Relaxed structures: R-3m BaNiF6(10-10) on Pnna GeAsSe(001)

2 cells of BaNiF6(10-10) on 2 of GeAsSe(001), with [1-213] along [100]; the film is strained by +4.2% and −0.6% in the plane and −0.6% along its normal. The learned potential PET-MAD placed the film on the substrate, for up to three pairs of terminations. DFT then relaxed up to 6 Å on each side of the interface, with the rest of the substrate held and the rest of the film rigid, and the same atoms of each slab alone.

The interface (32 As, 18 Ba, 108 F, 32 Ge, 18 Ni and 32 Se atoms), relaxed in r2SCAN+rVV10:
240
Lattice="10.1823 0 0 0 10.1889 0 0 0 56" pbc="T T F"
Se 4.739 1.583 6.69
Se 9.83 1.583 6.69
Se 2.9 8.609 6.688
Se 7.992 8.609 6.688
As 2.148 4.232 6.965
As 7.239 4.232 6.965
As 0.402 5.965 6.964
As 5.493 5.965 6.964
Ge 3.823 0 8.172
Ge 8.914 0 8.172
Ge 1.03 2.556 8.364
Ge 6.122 2.556 8.364
Ge 1.521 7.64 8.366
Ge 6.612 7.64 8.366
Ge 3.821 5.096 8.568
Ge 8.912 5.096 8.568
As 2.145 0.879 9.764
As 7.237 0.879 9.764
As 0.406 9.315 9.77
As 5.497 9.315 9.77
Se 4.718 3.491 10.043
Se 9.809 3.491 10.043
Se 2.925 6.698 10.043
Se 8.016 6.698 10.043
Se 2.181 3.502 12.667
Se 7.272 3.502 12.667
Se 0.365 6.687 12.667
Se 5.456 6.687 12.667
As 4.691 0.873 12.902
As 9.783 0.873 12.902
As 2.945 9.316 12.902
As 8.037 9.316 12.902
Ge 1.273 5.094 14.152
Ge 6.364 5.094 14.152
Ge 3.595 2.547 14.328
Ge 8.687 2.547 14.328
Ge 4.041 7.642 14.328
Ge 9.133 7.642 14.328
Ge 1.273 0 14.503
Ge 6.364 0 14.503
As 4.691 4.222 15.754
As 9.783 4.222 15.754
As 2.945 5.967 15.754
As 8.037 5.967 15.754
Se 2.181 1.592 15.989
Se 7.272 1.592 15.989
Se 0.365 8.597 15.989
Se 5.456 8.597 15.989
Se 4.726 1.592 18.588
Se 9.818 1.592 18.588
Se 2.91 8.597 18.588
Se 8.002 8.597 18.588
As 2.146 4.222 18.823
As 7.237 4.222 18.823
As 0.4 5.967 18.823
As 5.491 5.967 18.823
Ge 3.818 0 20.074
Ge 8.909 0 20.074
Ge 1.05 2.547 20.25
Ge 6.141 2.547 20.25
Ge 1.496 7.642 20.25
Ge 6.587 7.642 20.25
Ge 3.818 5.094 20.425
Ge 8.909 5.094 20.425
As 2.146 0.873 21.676
As 7.237 0.873 21.676
As 0.4 9.316 21.676
As 5.491 9.316 21.676
Se 4.726 3.502 21.911
Se 9.818 3.502 21.911
Se 2.91 6.687 21.911
Se 8.002 6.687 21.911
Se 2.086 3.41 24.513
Se 7.344 3.525 24.501
Se 0.264 6.623 24.509
Se 5.53 6.754 24.485
As 2.924 9.328 24.743
As 4.685 0.853 24.764
As 8.025 9.301 24.848
As 9.759 0.856 24.855
Ge 1.228 5.051 25.978
Ge 6.364 5.102 25.954
Ge 4.017 7.615 26.113
Ge 3.58 2.547 26.156
Ge 8.645 2.547 26.246
Ge 9.132 7.609 26.241
Ge 6.329 0 26.409
Ge 1.28 10.146 26.404
As 4.694 4.227 27.541
As 2.92 5.959 27.531
As 9.767 4.22 27.647
As 7.999 5.938 27.632
Se 0.454 8.49 27.849
Se 5.33 8.608 27.849
Se 2.256 1.529 27.869
Se 7.141 1.659 27.856
F 8.077 9.242 29.646
F 2.89 4.062 29.727
F 3.621 6.503 30.307
F 8.759 1.46 30.354
F 5.306 4.778 30.437
F 0.266 9.927 30.483
Ni 3.673 4.919 31.101
Ni 8.786 10.032 31.074
Ba 1.096 2.346 31.307
Ba 6.221 7.462 31.282
F 2.003 5.096 31.749
F 7.093 10.175 31.681
F 7.319 3.384 31.786
F 8.868 8.379 31.791
F 2.24 8.462 31.792
F 3.775 3.295 31.865
F 2.871 0.704 32.289
F 7.951 5.81 32.288
F 9.688 4.109 32.382
F 4.608 9.187 32.385
F 4.399 5.737 32.519
F 9.456 0.611 32.556
Ni 8.068 4.231 33.132
Ni 2.987 9.316 33.133
Ba 5.574 1.704 33.232
Ba 0.475 6.812 33.238
F 6.444 4.386 33.85
F 1.363 9.479 33.849
F 1.319 2.562 33.868
F 8.212 2.658 33.95
F 6.41 7.655 33.861
F 3.125 7.745 33.958
F 8.836 5.084 34.507
F 7.109 10.062 34.546
F 3.754 10.173 34.507
F 3.728 3.198 34.583
F 2.021 4.97 34.553
F 8.816 8.295 34.572
Ba 9.73 0.776 35.3
Ni 2.099 3.341 35.282
Ba 4.641 5.871 35.299
Ni 7.188 8.435 35.278
F 5.579 1.75 35.926
F 0.488 6.844 35.926
F 2.162 1.719 36.002
F 0.479 3.5 35.982
F 7.253 6.814 36.002
F 5.57 8.594 35.982
F 7.963 2.336 36.646
F 6.274 4.115 36.631
F 2.872 7.43 36.646
F 1.183 9.21 36.631
F 2.863 4.079 36.703
F 7.954 9.173 36.703
Ni 6.342 2.492 37.354
Ba 8.885 5.035 37.354
Ni 1.251 7.586 37.354
Ba 3.794 10.13 37.354
F 9.821 0.901 38.006
F 4.73 5.995 38.006
F 6.404 0.87 38.082
F 4.722 2.651 38.061
F 1.313 5.965 38.082
F 9.813 7.745 38.061
F 2.023 1.486 38.725
F 0.335 3.266 38.71
F 7.115 6.581 38.725
F 5.426 8.361 38.71
F 7.106 3.229 38.783
F 2.014 8.324 38.783
Ni 0.402 1.643 39.434
Ba 2.945 4.186 39.434
Ni 5.493 6.737 39.434
Ba 8.036 9.281 39.434
F 3.882 0.052 40.086
F 8.964 1.802 40.141
F 8.973 5.146 40.086
F 3.873 6.896 40.141
F 0.465 0.021 40.161
F 5.556 5.115 40.161
F 6.266 0.637 40.805
F 4.577 2.417 40.79
F 1.175 5.732 40.805
F 9.668 7.511 40.79
F 1.166 2.38 40.863
F 6.257 7.475 40.863
Ni 4.645 0.794 41.514
Ba 7.188 3.337 41.514
Ni 9.736 5.888 41.514
Ba 2.097 8.432 41.514
F 3.025 0.953 42.221
F 3.033 4.297 42.166
F 9.798 4.266 42.241
F 8.116 6.047 42.221
F 4.707 9.361 42.241
F 8.124 9.392 42.166
F 5.408 1.531 42.943
F 8.82 1.568 42.87
F 5.418 4.883 42.885
F 0.317 6.626 42.943
F 3.729 6.662 42.87
F 0.326 9.977 42.885
Ba 1.262 2.506 43.592
Ni 3.798 5.039 43.592
Ba 6.353 7.601 43.592
Ni 8.889 10.133 43.592
F 7.265 0.082 44.309
F 3.881 3.414 44.325
F 2.174 5.177 44.309
F 8.972 8.509 44.325
F 7.22 3.307 44.351
F 2.129 8.401 44.351
F 2.779 0.626 44.944
F 7.87 5.721 44.944
F 9.666 0.716 45.001
F 9.62 3.966 45.025
F 4.575 5.811 45.001
F 4.529 9.061 45.025
Ba 5.408 1.558 45.698
Ni 8 4.136 45.741
Ba 0.317 6.652 45.698
Ni 2.909 9.231 45.741
F 1.523 2.686 46.345
F 6.614 7.78 46.345
F 6.391 4.276 46.49
F 1.3 9.37 46.49
F 8.101 2.553 46.558
F 3.009 7.647 46.558
F 7.193 0.007 47.13
F 8.76 4.954 47.102
F 2.102 5.102 47.13
F 3.669 10.049 47.102
F 3.899 3.305 47.192
F 8.99 8.399 47.192
Ba 9.89 0.942 47.637
Ba 4.799 6.037 47.637
Ni 2.217 3.443 47.839
Ni 7.308 8.537 47.839
F 2.284 1.825 48.534
F 0.576 3.542 48.466
F 7.375 6.92 48.534
F 5.667 8.636 48.466
F 2.925 4.204 49.258
F 8.017 9.299 49.258

The strained slab of R-3m BaNiF6(10-10) alone (18 Ba, 108 F and 18 Ni atoms), relaxed in r2SCAN+rVV10:
144
Lattice="10.1823 0 0 0 10.1889 0 0 0 33.6" pbc="T T F"
F 2.972 4.138 7.061
F 8.058 9.228 7.062
F 8.724 1.446 7.723
F 3.634 6.543 7.721
F 5.337 4.836 7.832
F 0.243 9.925 7.836
Ni 3.692 4.942 8.453
Ni 8.781 10.034 8.454
Ba 1.112 2.353 8.606
Ba 6.202 7.448 8.603
F 2.007 5.079 9.1
F 7.096 10.174 9.099
F 3.79 3.299 9.201
F 7.334 3.401 9.179
F 8.878 8.391 9.202
F 2.246 8.494 9.179
F 2.88 0.721 9.687
F 7.971 5.816 9.687
F 9.698 4.099 9.778
F 4.609 9.194 9.779
F 9.483 0.642 9.922
F 4.395 5.739 9.919
Ba 5.576 1.718 10.546
Ni 8.085 4.242 10.521
Ba 0.484 6.813 10.546
Ni 2.995 9.336 10.521
F 1.337 2.574 11.24
F 6.468 4.405 11.238
F 6.428 7.668 11.24
F 1.378 9.499 11.238
F 8.215 2.674 11.34
F 3.125 7.768 11.341
F 2.021 4.963 11.934
F 8.861 5.092 11.897
F 7.112 10.057 11.934
F 3.769 10.188 11.898
F 3.73 3.197 11.96
F 8.822 8.291 11.96
Ba 9.733 0.779 12.632
Ba 4.642 5.874 12.633
Ni 2.103 3.34 12.655
Ni 7.195 8.434 12.655
F 5.583 1.749 13.301
F 0.492 6.843 13.301
F 2.166 1.718 13.377
F 0.484 3.499 13.356
F 7.258 6.812 13.377
F 5.575 8.593 13.356
F 7.968 2.334 14.02
F 6.279 4.114 14.005
F 2.877 7.429 14.02
F 1.188 9.209 14.005
F 2.868 4.077 14.078
F 7.959 9.172 14.078
Ni 6.347 2.491 14.729
Ba 8.889 5.034 14.729
Ni 1.255 7.585 14.729
Ba 3.798 10.129 14.729
F 9.826 0.9 15.381
F 4.726 2.65 15.436
F 4.735 5.994 15.381
F 9.818 7.744 15.436
F 6.409 0.869 15.456
F 1.318 5.963 15.456
F 2.028 1.485 16.1
F 0.339 3.265 16.085
F 7.119 6.58 16.1
F 5.43 8.359 16.085
F 7.11 3.228 16.158
F 2.019 8.323 16.158
Ni 0.407 1.642 16.808
Ba 2.95 4.185 16.808
Ni 5.498 6.736 16.808
Ba 8.041 9.28 16.808
F 0.469 0.02 17.536
F 3.886 0.051 17.46
F 8.969 1.801 17.516
F 5.561 5.114 17.536
F 8.977 5.145 17.46
F 3.878 6.895 17.516
F 6.271 0.636 18.18
F 1.171 2.379 18.238
F 4.582 2.416 18.165
F 1.18 5.731 18.18
F 6.262 7.474 18.238
F 9.673 7.51 18.165
Ni 4.649 0.793 18.888
Ba 7.192 3.336 18.888
Ni 9.741 5.887 18.888
Ba 2.101 8.431 18.888
F 3.038 4.296 19.54
F 8.129 9.39 19.54
F 3.029 0.952 19.596
F 9.803 4.265 19.616
F 8.12 6.046 19.596
F 4.712 9.36 19.616
F 8.825 1.567 20.245
F 3.733 6.661 20.245
F 5.413 1.53 20.317
F 5.422 4.882 20.26
F 0.322 6.625 20.317
F 0.331 9.976 20.26
Ba 1.267 2.505 20.967
Ni 3.803 5.038 20.967
Ba 6.358 7.6 20.967
Ni 8.894 10.132 20.967
F 7.27 0.081 21.683
F 7.225 3.306 21.726
F 3.885 3.413 21.7
F 2.179 5.176 21.683
F 2.134 8.4 21.726
F 8.976 8.508 21.7
F 2.784 0.625 22.318
F 7.875 5.719 22.318
F 9.671 0.715 22.376
F 9.624 3.965 22.399
F 4.58 5.809 22.376
F 4.533 9.059 22.399
Ba 5.412 1.556 23.072
Ni 8.005 4.135 23.116
Ba 0.321 6.651 23.072
Ni 2.914 9.23 23.116
F 1.527 2.685 23.72
F 6.619 7.779 23.72
F 8.105 2.552 23.933
F 6.395 4.275 23.865
F 3.014 7.646 23.933
F 1.304 9.369 23.865
F 7.198 0.006 24.505
F 8.764 4.953 24.476
F 2.107 5.101 24.505
F 3.673 10.048 24.476
F 3.904 3.304 24.566
F 8.995 8.398 24.566
Ba 9.895 0.941 25.011
Ba 4.803 6.036 25.011
Ni 2.221 3.442 25.213
Ni 7.313 8.536 25.213
F 0.58 3.541 25.84
F 5.671 8.635 25.84
F 2.289 1.824 25.909
F 7.38 6.918 25.909
F 2.93 4.203 26.633
F 8.021 9.298 26.633
